Relaxed structures: amorphous Fe78B13Ta9

A learned potential made each cell by melting and quenching, and DFT then relaxed it at 0 K.

A cell of the glass, with its volume free (13 B, 78 Fe and 9 Ta atoms), relaxed in r2SCAN:
100
Lattice="10.5269 0 0 0 10.5269 0 0 0 10.5269" pbc="T T T"
Fe 5.856 4.141 0.183
Fe 8.671 5.142 0.153
Fe 3.561 10.298 0.329
Fe 2.25 8.226 0.405
Fe 8.767 2.6 0.496
Fe 6.269 9.57 0.472
Fe 4.929 1.827 0.718
Fe 4.065 6.147 0.671
Fe 8.655 10.235 0.735
Fe 0.017 6.326 0.897
B 5.659 7.668 1.108
Fe 0.019 8.926 1.348
Fe 10.501 1.194 1.364
Fe 2.31 2.286 1.419
Fe 2.024 4.8 1.375
B 7.17 5.379 1.423
Fe 7.821 7.39 1.689
Fe 7.122 3.386 1.927
Fe 10.483 3.754 1.862
Fe 3.978 8.464 1.911
Fe 7.252 0.913 2.146
Fe 1.911 10.425 2.067
Fe 4.374 3.7 2.272
Fe 1.88 6.988 2.356
Fe 4.671 0.139 2.529
B 3.548 5.593 2.549
Fe 5.63 6.095 2.488
Fe 8.764 5.181 2.722
B 0.567 5.452 2.866
Fe 6.012 8.448 3.115
Fe 8.974 2.528 3.29
Fe 8.147 9.444 3.283
Fe 5.761 2.064 3.483
Fe 0.885 2.246 3.508
Ta 9.945 7.412 3.457
Fe 2.305 4.358 3.759
Ta 10.351 10.474 3.78
Fe 3.621 7.076 3.906
Fe 1.93 8.92 3.887
B 6.253 10.38 3.926
Ta 3.077 1.382 4.043
B 4.364 5.112 4.042
Ta 6.629 4.355 4.244
Fe 7.59 7.053 4.25
Fe 10.432 4.334 4.563
Fe 1.395 6.499 4.747
Fe 4.339 9.243 4.663
B 8.62 5.41 4.784
Fe 4.369 3.353 5.048
Ta 7.693 1.327 5.062
Fe 5.467 6.671 5.124
Fe 5.123 0.834 5.406
Fe 10.31 1.953 5.597
Fe 0.167 8.532 5.675
Fe 2.031 3.05 5.871
Ta 6.891 9.027 5.861
Fe 1.917 0.017 5.967
Fe 8.472 3.726 5.955
B 1.26 4.993 6.124
Fe 3.412 5.498 6.08
Fe 9.86 6.18 6.106
Fe 2.76 8.033 6.119
Fe 9.309 10.396 6.435
Fe 6.116 3.335 6.673
Ta 7.297 6.008 6.791
Fe 3.667 1.655 7.124
B 4.071 3.703 7.059
Fe 4.356 9.814 7.088
Fe 4.894 7.501 7.224
Fe 10.427 3.903 7.259
Fe 6.485 0.871 7.398
Fe 1.204 6.734 7.366
Fe 8.679 1.967 7.54
Fe 9.144 7.96 7.632
Fe 1.048 1.699 7.739
Fe 0.563 9.64 7.822
Fe 2.263 4.359 7.997
B 3.193 6.628 7.956
B 2.561 0.186 8.18
Fe 4.86 5.286 8.413
Fe 6.707 8.131 8.518
Fe 2.648 8.681 8.52
Ta 7.646 3.944 8.746
Fe 8.093 10.074 8.697
Fe 5.028 2.782 8.802
Fe 10.084 5.753 8.819
B 8.08 6.327 8.917
Fe 4.993 0.23 9.12
Fe 9.829 1.131 9.376
Fe 2.793 1.801 9.512
Fe 0.492 7.885 9.484
Fe 2.163 6.085 9.706
Fe 4.55 8.039 9.727
B 9.878 9.523 9.684
Ta 0.549 3.534 9.903
Fe 7.026 1.388 9.972
Fe 8.676 7.85 10.123
Fe 1.249 10.459 10.055
Fe 6.482 6.414 10.24
Fe 3.452 3.914 10.272

A cell of the glass, with its volume free (13 B, 78 Fe and 9 Ta atoms), relaxed in r2SCAN:
100
Lattice="10.5072 0 0 0 10.5072 0 0 0 10.5072" pbc="T T T"
Fe 7.893 2.89 0.083
B 1.823 10.224 0.388
Fe 1.306 1.771 0.511
Fe 6.207 8.92 0.562
B 9.658 2.045 0.658
Ta 0.478 8.222 0.734
Fe 7.918 5.168 0.995
Fe 5.425 6.455 1.101
Fe 8.251 7.85 1.096
Fe 9.984 0.067 1.225
Fe 6.046 0.891 1.193
Fe 1.79 4.146 1.182
Fe 2.6 6.479 1.377
Fe 3.134 8.722 1.427
Ta 5.74 3.574 1.566
Fe 3.356 0.626 1.78
Fe 10.257 5.998 1.891
Fe 9.707 3.545 2.107
Fe 8.043 1.687 2.31
Fe 3.448 2.84 2.419
B 6.304 7.834 2.465
Fe 1.358 10.032 2.541
Fe 1.112 2.082 2.85
Fe 7.526 9.709 2.772
Fe 3.646 5.121 2.942
Fe 5.063 9.615 2.863
Fe 9.923 8.517 3.007
Fe 6.173 5.693 3.236
Fe 4.227 7.38 3.222
Fe 8.113 7.062 3.296
Fe 1.643 7.408 3.345
Fe 1.212 4.599 3.44
Fe 9.711 0.394 3.607
B 3.042 9.117 3.617
Ta 5.452 1.505 3.804
Fe 7.204 3.549 3.804
B 5.013 3.786 3.831
Fe 2.97 0.728 4.037
Fe 9.093 5.058 4.023
Fe 9.47 2.686 4.274
Fe 6.147 7.972 4.57
B 6.491 10.029 4.728
Fe 8.576 9.065 4.949
Ta 3.004 3.231 5.031
Ta 1.098 9.392 5.04
Fe 0.924 1.532 5.116
Fe 7.777 1.126 5.154
Fe 10.192 6.883 5.17
Fe 4.452 9.673 5.243
Ta 4.69 5.608 5.372
Fe 1.97 5.86 5.375
Fe 7.406 6.208 5.536
Fe 3.253 7.752 5.546
B 9.667 0.265 5.738
Fe 0.32 4.109 5.726
Fe 5.548 3.152 5.941
Fe 7.931 3.793 6.028
B 9.257 5.327 6.313
Fe 5.845 0.787 6.505
Fe 3.109 0.891 6.466
B 1.23 7.448 6.549
Fe 9.575 2.278 6.74
B 2.191 4.53 6.944
Ta 6.946 8.92 6.899
Fe 9.856 8.868 6.973
Fe 0.581 0.461 7.195
Fe 1.527 2.618 7.252
Fe 5.148 7.316 7.325
Fe 6.339 5.102 7.416
Fe 2.035 9.122 7.397
Fe 8.631 6.863 7.557
Fe 8.568 0.308 7.672
Fe 4.308 9.566 7.733
Fe 4.014 4.115 7.809
Fe 0.395 5.333 7.8
Fe 2.809 6.438 7.893
Fe 7.149 2.331 8.007
Fe 4.586 1.882 8.274
Ta 8.499 4.46 8.61
Fe 0.392 7.654 8.556
B 4.916 5.793 8.746
Fe 6.45 0.141 8.884
Fe 2.283 0.956 8.915
B 5.906 8.667 9.004
Fe 10.097 1.984 9.087
Fe 1.975 3.748 9.191
Fe 8.467 8.763 9.331
Fe 0.178 10.065 9.322
Fe 6.849 6.711 9.433
Fe 5.971 4.134 9.572
Fe 2.364 8.653 9.583
Fe 4.326 7.505 9.756
B 5.958 2.033 9.942
Fe 1.343 5.987 9.996
Fe 9.399 6.43 9.972
Ta 4.281 10.353 10.145
Fe 8.17 0.54 10.344
Fe 3.769 5.061 10.316
Fe 10.252 4.075 10.368
Fe 3.827 2.587 10.496

A cell of the glass, with its volume free (13 B, 78 Fe and 9 Ta atoms), relaxed in r2SCAN:
100
Lattice="10.505 0 0 0 10.505 0 0 0 10.505" pbc="T T T"
Fe 9.981 6.28 0.049
Fe 10.207 2.237 0.291
Fe 1.94 1.385 0.372
Ta 7.769 1.806 0.524
Fe 8.544 4.439 0.46
Fe 5.923 5.602 0.572
Fe 3.307 4.813 0.703
Fe 5.827 8.256 0.73
Fe 8.041 9.602 0.872
Fe 3.995 0.105 1.078
B 3.629 8.517 1.085
Fe 0.882 4.257 1.325
Fe 7.936 7.044 1.27
Ta 1.521 7.176 1.322
Fe 0.515 10.175 1.272
B 6.754 3.737 1.382
Fe 5.365 2.237 1.485
Fe 3.061 2.698 2.121
Fe 3.981 6.708 2.082
Fe 9.175 0.78 2.239
Fe 6.374 0.093 2.27
B 2.357 0.636 2.302
Fe 9.833 5.721 2.447
Fe 9.59 8.364 2.378
Fe 0.757 1.91 2.505
Fe 9.339 3.293 2.452
Fe 5.14 4.42 2.622
B 7.123 8.645 2.614
Fe 7.555 5.045 2.686
Fe 4.812 8.842 2.911
Fe 2.488 9.186 2.944
Fe 2.349 5.233 3.038
Fe 6.055 6.843 3.112
Fe 4.347 0.761 3.504
Ta 7.123 2.499 3.482
B 4.778 2.682 3.476
Fe 0.328 9.903 3.648
Fe 8.263 10.073 3.908
Fe 0.754 3.862 4.102
Ta 0.571 6.94 4.231
Ta 8.172 7.149 4.246
Fe 2.016 1.036 4.308
Fe 4.354 5.552 4.414
Fe 3.163 3.369 4.536
Fe 9.009 4.441 4.601
Fe 3.006 7.377 4.592
Fe 6.39 9.13 4.726
Ta 9.736 1.615 4.808
Fe 6.695 5.056 5.039
Fe 3.968 9.536 5.208
Fe 6.251 0.904 5.377
Fe 5.327 3.108 5.469
Fe 1.594 9.188 5.532
B 1.586 2.61 5.633
Fe 5.296 7.38 5.734
Fe 9.667 8.785 5.686
B 0.056 5.267 5.842
Fe 2.107 5.136 5.881
Fe 3.532 1.345 6.09
Fe 7.894 2.835 6.155
Fe 0.957 0.911 6.618
Fe 10.426 3.369 6.582
Fe 4.513 5.166 6.719
Fe 8.678 5.616 6.709
Fe 8.267 10.362 6.748
Fe 0.785 7.074 6.752
Fe 7.41 8.012 6.828
B 6.543 6.154 6.883
B 2.828 10.141 6.916
B 9.329 1.655 7.297
Ta 5.397 9.984 7.324
Fe 2.729 3.191 7.395
Ta 3.175 7.915 7.38
Fe 6.637 4.214 7.536
Fe 5.008 2.302 7.793
Fe 0.859 9.494 7.976
Fe 0.159 5.203 8.137
Fe 9.432 7.865 8.089
Fe 7.223 1.548 8.163
Fe 2.609 5.525 8.344
Fe 5.421 7.097 8.419
Fe 0.495 1.984 8.623
Fe 8.837 3.391 8.627
Fe 2.81 0.656 8.686
Fe 9.139 0.363 9.092
Fe 4.606 4.611 9.087
Ta 7.7 6.146 9.118
Fe 1.209 7.349 9.127
Fe 7.322 9.042 9.106
Fe 4.41 9.136 9.528
B 0.684 0.181 9.736
Fe 2.008 3.483 9.693
Fe 6.444 3.424 9.784
B 10.46 4.146 9.929
Fe 5.885 0.452 9.976
Fe 4.116 2.313 10.034
B 1.354 5.449 10.077
Fe 3.628 6.943 10.111
Fe 9.985 8.719 10.22
Fe 2.175 9.249 10.242

A cell of the glass, with its volume free (13 B, 78 Fe and 9 Ta atoms), relaxed in r2SCAN:
100
Lattice="10.5289 0 0 0 10.5289 0 0 0 10.5289" pbc="T T T"
Ta 0.537 3.494 0.135
Ta 7.456 8.716 0.07
Fe 0.189 10.446 0.07
Fe 6.985 0.672 0.238
Fe 6.932 3.231 0.247
Fe 3.089 6.846 0.158
Fe 8.957 4.972 0.264
Fe 7.043 6.245 0.342
Fe 2.428 9.254 0.39
Fe 9.056 1.877 0.495
Fe 0.559 6.78 0.521
Fe 5.136 7.934 0.519
Fe 4.956 4.684 0.565
B 9.755 8.492 0.589
Fe 2.286 5.001 1.221
Fe 2.952 2.796 1.374
Fe 8.806 10.119 1.682
Fe 1.607 0.732 1.99
Fe 4.127 0.773 1.958
Fe 9.002 7.048 1.983
Fe 8.912 3.712 2.186
Fe 0.455 8.985 2.163
Fe 6.175 9.826 2.221
Fe 6.799 4.906 2.286
Fe 4.436 6.287 2.303
Fe 3.902 8.791 2.32
Fe 1.994 7.185 2.515
Fe 0.211 5.35 2.623
Fe 6.692 7.366 2.621
Ta 7.144 1.806 2.658
Fe 0.945 3.105 2.735
Fe 4.951 3.31 2.728
Fe 9.922 1.311 2.765
Fe 2.977 4.68 3.382
Fe 2.953 2.065 3.774
Fe 8.097 9.208 3.769
Fe 8.414 5.591 3.907
Fe 2.464 9.746 4.013
Fe 5.081 0.406 4.248
Fe 0.146 7.544 4.236
B 1.569 5.908 4.265
Fe 5.388 8.42 4.317
Fe 10.463 9.874 4.285
Fe 9.448 3.354 4.418
Fe 7.073 3.58 4.583
Ta 5.427 5.63 4.613
Fe 3.147 7.29 4.634
Fe 8.562 1.052 4.703
B 10.376 5.508 4.652
Fe 0.882 1.386 4.896
Fe 1.079 3.943 5.004
Fe 4.666 2.899 5.233
Fe 7.588 7.326 5.201
B 6.568 1.669 5.275
Fe 3.084 4.725 5.72
Fe 3.155 0.783 5.823
B 2.441 2.692 5.971
Fe 9.47 8.419 6.137
Fe 1.13 6.33 6.249
Ta 7.104 9.731 6.178
Fe 4.209 9.24 6.256
B 8.287 3.673 6.391
Fe 10.139 2.676 6.547
Fe 7.082 5.405 6.542
Fe 9.481 5.413 6.483
Fe 9.857 0.181 6.587
Fe 5.61 7.425 6.649
Ta 1.533 9.072 6.645
Fe 5.351 0.86 6.671
Fe 6.267 3.197 7.009
Fe 3.343 6.838 6.987
Fe 7.964 1.649 7.086
Fe 4.689 4.85 7.315
Fe 1.528 1.293 7.433
B 10.383 7.238 7.489
Fe 3.773 2.601 7.723
Ta 1.416 4.062 7.804
Ta 8.029 7.299 8.075
Fe 3.627 0.247 8.312
B 0.285 10.362 8.398
Fe 8.934 3.683 8.5
Fe 5.939 9.344 8.462
Fe 8.528 10.268 8.604
Fe 1.675 7.186 8.713
Fe 3.649 8.508 8.735
Fe 6.069 1.49 8.758
Fe 10.15 1.709 8.823
Fe 6.959 4.764 8.918
Fe 10.195 5.769 8.896
B 5.253 3.577 9.009
Ta 5.153 6.473 9.029
B 1.714 9.54 8.953
Fe 10.206 8.515 9.091
B 8.081 1.791 9.209
Fe 3.217 4.152 9.606
B 1.58 5.421 9.796
Fe 2.159 1.504 9.87
B 9.079 7.063 10.268
Fe 4.579 2.142 10.396
Fe 4.804 10.201 10.483
